Relaxed structures: P4/mmm SrNb4O6(001) on P63/mmc Ru(10-10)

2 cells of SrNb4O6(001) on 3 of Ru(10-10), with [100] along [0001]; the film is strained by +2.5% and −2.7% in the plane and +0.2% along its normal. The learned potential PET-MAD placed the film on the substrate, for up to three pairs of terminations. DFT then relaxed up to 6 Å on each side of the interface, with the rest of the substrate held and the rest of the film rigid, and the same atoms of each slab alone.

The interface (16 Nb, 24 O, 30 Ru and 4 Sr atoms), relaxed in r2SCAN+rVV10:
74
Lattice="0 4.2669 0 -8.0975 0 0 0 0 40.32" pbc="T T F"
Ru -8.097 3.196 6.977
Ru -5.397 3.196 6.977
Ru -2.698 3.196 6.977
Ru -6.746 1.063 7.639
Ru -4.047 1.063 7.639
Ru -1.348 1.063 7.639
Ru -6.749 3.199 9.163
Ru -4.05 3.199 9.163
Ru -1.35 3.199 9.163
Ru -5.399 1.065 9.932
Ru -2.699 1.065 9.932
Ru 0 1.065 9.932
Ru -5.399 3.2 11.517
Ru -2.7 3.2 11.517
Ru -0.001 3.2 11.517
Ru -6.748 1.066 12.266
Ru -4.05 1.066 12.281
Ru -1.35 1.066 12.281
Ru -6.749 3.199 13.813
Ru -4.038 3.199 13.853
Ru -1.362 3.2 13.854
Ru -5.389 1.066 14.631
Ru -0.011 1.066 14.631
Ru -2.7 1.066 14.683
Ru -8.075 3.2 16.107
Ru -5.423 3.199 16.106
Ru -2.7 3.2 16.178
Ru -6.747 1.066 16.876
Ru -4.066 1.066 16.921
Ru -1.334 1.066 16.921
Nb -4.714 3.2 18.623
Nb -0.702 3.199 18.625
O -4.649 1.065 19.045
O -0.766 1.065 19.046
O -6.757 3.198 19.124
O -2.708 3.198 19.199
O -6.756 1.065 21.071
Nb -4.73 1.064 21.107
O -2.707 1.065 21.133
Nb -0.685 1.063 21.107
Nb -6.756 3.199 21.093
Nb -2.708 3.199 21.142
Nb -4.734 3.197 23.144
Nb -0.68 3.197 23.145
O -4.732 1.064 23.258
O -0.683 1.064 23.258
O -6.756 3.2 23.287
O -2.707 3.2 23.305
O -6.756 1.064 25.315
O -2.707 1.064 25.315
Nb -4.731 1.062 25.401
Nb -0.682 1.062 25.401
Nb -6.755 3.199 25.4
Nb -2.707 3.199 25.4
Nb -4.731 3.196 27.356
Nb -0.682 3.196 27.356
O -4.734 1.063 27.531
O -0.685 1.063 27.531
O -6.754 3.198 27.53
O -2.706 3.198 27.53
Sr -6.764 1.101 29.249
Sr -2.715 1.101 29.249
O -4.727 3.161 29.475
O -0.678 3.161 29.475
O -4.723 1.103 31.387
O -0.675 1.103 31.387
O -6.753 3.343 31.426
Nb -4.727 3.319 31.409
O -2.704 3.343 31.426
Nb -0.678 3.319 31.409
Sr -6.745 1.351 33.039
Sr -2.696 1.351 33.039
O -4.729 2.978 33.34
O -0.68 2.978 33.34

The strained slab of P4/mmm SrNb4O6(001) alone (16 Nb, 24 O and 4 Sr atoms), relaxed in r2SCAN+rVV10:
44
Lattice="0 4.2669 0 -8.0975 0 0 0 0 28" pbc="T T F"
O -4.729 1.064 6.914
O -0.682 1.064 6.914
O -6.755 3.197 6.891
O -2.706 3.197 6.891
Nb -4.731 3.2 7.01
Nb -0.682 3.2 7.01
Nb -4.73 1.063 8.925
Nb -0.682 1.063 8.925
Nb -6.755 3.199 8.949
Nb -2.706 3.199 8.949
O -6.755 1.065 9.081
O -2.706 1.065 9.08
O -4.731 1.064 11.114
O -0.682 1.064 11.114
O -6.755 3.197 11.106
Nb -4.73 3.197 11.109
O -2.706 3.197 11.106
Nb -0.681 3.198 11.109
O -6.755 1.064 13.138
O -2.706 1.064 13.138
Nb -4.73 1.062 13.225
Nb -0.681 1.062 13.225
Nb -6.755 3.199 13.224
Nb -2.706 3.199 13.224
Nb -4.731 3.196 15.18
Nb -0.682 3.196 15.18
O -4.733 1.063 15.355
O -0.685 1.063 15.355
O -6.754 3.199 15.354
O -2.705 3.199 15.354
Sr -6.763 1.101 17.073
Sr -2.715 1.101 17.073
O -4.726 3.161 17.299
O -0.678 3.161 17.299
O -4.723 1.103 19.211
O -0.674 1.103 19.211
O -6.752 3.343 19.25
Nb -4.726 3.319 19.233
O -2.703 3.343 19.25
Nb -0.678 3.319 19.233
Sr -6.745 1.351 20.863
Sr -2.696 1.351 20.863
O -4.729 2.978 21.164
O -0.68 2.978 21.164

The interface (16 Nb, 24 O, 30 Ru and 4 Sr atoms), relaxed in r2SCAN+rVV10:
74
Lattice="0 4.2669 0 -8.0975 0 0 0 0 40.32" pbc="T T F"
Ru -8.097 3.196 6.978
Ru -5.397 3.196 6.978
Ru -2.698 3.196 6.978
Ru -6.746 1.063 7.64
Ru -4.047 1.063 7.64
Ru -1.348 1.063 7.64
Ru -6.749 3.199 9.163
Ru -4.05 3.199 9.163
Ru -1.35 3.199 9.163
Ru -5.399 1.065 9.933
Ru -2.699 1.065 9.933
Ru 0 1.065 9.933
Ru -5.399 3.2 11.517
Ru -2.7 3.2 11.517
Ru -0.001 3.2 11.517
Ru -6.749 1.066 12.259
Ru -4.052 1.066 12.273
Ru -1.348 1.066 12.273
Ru -6.749 3.2 13.85
Ru -4.037 3.2 13.846
Ru -1.363 3.2 13.846
Ru -5.382 1.067 14.614
Ru -0.019 1.067 14.614
Ru -2.7 1.067 14.659
Ru -5.385 3.201 16.136
Ru -2.701 3.201 16.128
Ru -0.018 3.201 16.134
Ru -6.749 1.068 16.776
Ru -4.106 1.067 16.944
Ru -1.297 1.068 16.946
O -4.375 1.071 19.058
O -1.045 1.071 19.059
Sr -6.771 3.205 19.219
Sr -2.716 3.204 19.225
O -6.763 1.072 20.723
Nb -4.726 1.072 20.952
Nb -0.706 1.073 20.956
O -4.742 3.206 20.989
O -0.69 3.206 20.992
O -2.715 1.073 21.279
O -4.912 1.072 22.9
O -0.514 1.072 22.901
Sr -6.764 3.206 23.02
Sr -2.718 3.206 22.953
O -6.763 1.076 24.822
O -2.714 1.076 24.822
O -4.736 3.206 24.819
O -0.687 3.206 24.819
Nb -4.738 1.073 24.996
Nb -0.69 1.073 24.996
Nb -4.739 3.206 26.949
Nb -0.69 3.206 26.949
Nb -6.762 1.074 26.952
Nb -2.713 1.074 26.952
O -6.763 3.207 27.036
O -2.714 3.207 27.036
O -6.762 1.072 29.084
Nb -4.737 1.075 29.085
O -2.713 1.072 29.084
Nb -0.689 1.075 29.085
O -4.739 3.208 29.083
O -0.691 3.208 29.083
O -6.761 3.207 31.107
O -2.713 3.207 31.107
Nb -6.763 1.073 31.272
Nb -2.714 1.073 31.272
Nb -4.736 3.193 31.296
Nb -0.688 3.193 31.296
Nb -4.736 1.082 33.194
Nb -0.687 1.082 33.194
O -6.763 1.071 33.339
O -2.715 1.071 33.339
O -4.74 3.207 33.309
O -0.692 3.207 33.309

The strained slab of P4/mmm SrNb4O6(001) alone (16 Nb, 24 O and 4 Sr atoms), relaxed in r2SCAN+rVV10:
44
Lattice="0 4.2669 0 -8.0975 0 0 0 0 28" pbc="T T F"
O -4.747 1.29 6.854
O -0.694 1.29 6.854
Sr -6.769 2.937 7.129
Sr -2.721 2.937 7.13
O -6.769 0.94 8.742
O -2.72 0.939 8.736
Nb -4.745 0.943 8.766
Nb -0.696 0.943 8.765
O -4.745 3.191 8.787
O -0.696 3.191 8.787
O -4.743 1.136 10.693
O -0.698 1.136 10.693
Sr -6.768 3.148 10.932
Sr -2.719 3.15 10.934
O -6.769 1.084 12.648
O -2.72 1.084 12.648
O -4.742 3.215 12.645
O -0.693 3.215 12.645
Nb -4.744 1.082 12.822
Nb -0.695 1.082 12.822
Nb -6.768 1.083 14.778
Nb -2.719 1.083 14.778
Nb -4.744 3.215 14.775
Nb -0.695 3.215 14.775
O -6.769 3.216 14.862
O -2.72 3.216 14.862
O -6.767 1.081 16.91
Nb -4.743 1.083 16.91
O -2.718 1.081 16.91
Nb -0.694 1.083 16.91
O -4.745 3.217 16.909
O -0.696 3.217 16.909
O -6.767 3.216 18.933
O -2.718 3.216 18.933
Nb -6.769 1.082 19.098
Nb -2.72 1.082 19.098
Nb -4.742 3.201 19.122
Nb -0.693 3.201 19.122
Nb -4.742 1.09 21.02
Nb -0.693 1.09 21.02
O -4.746 3.216 21.134
O -0.697 3.216 21.134
O -6.769 1.08 21.165
O -2.72 1.08 21.165
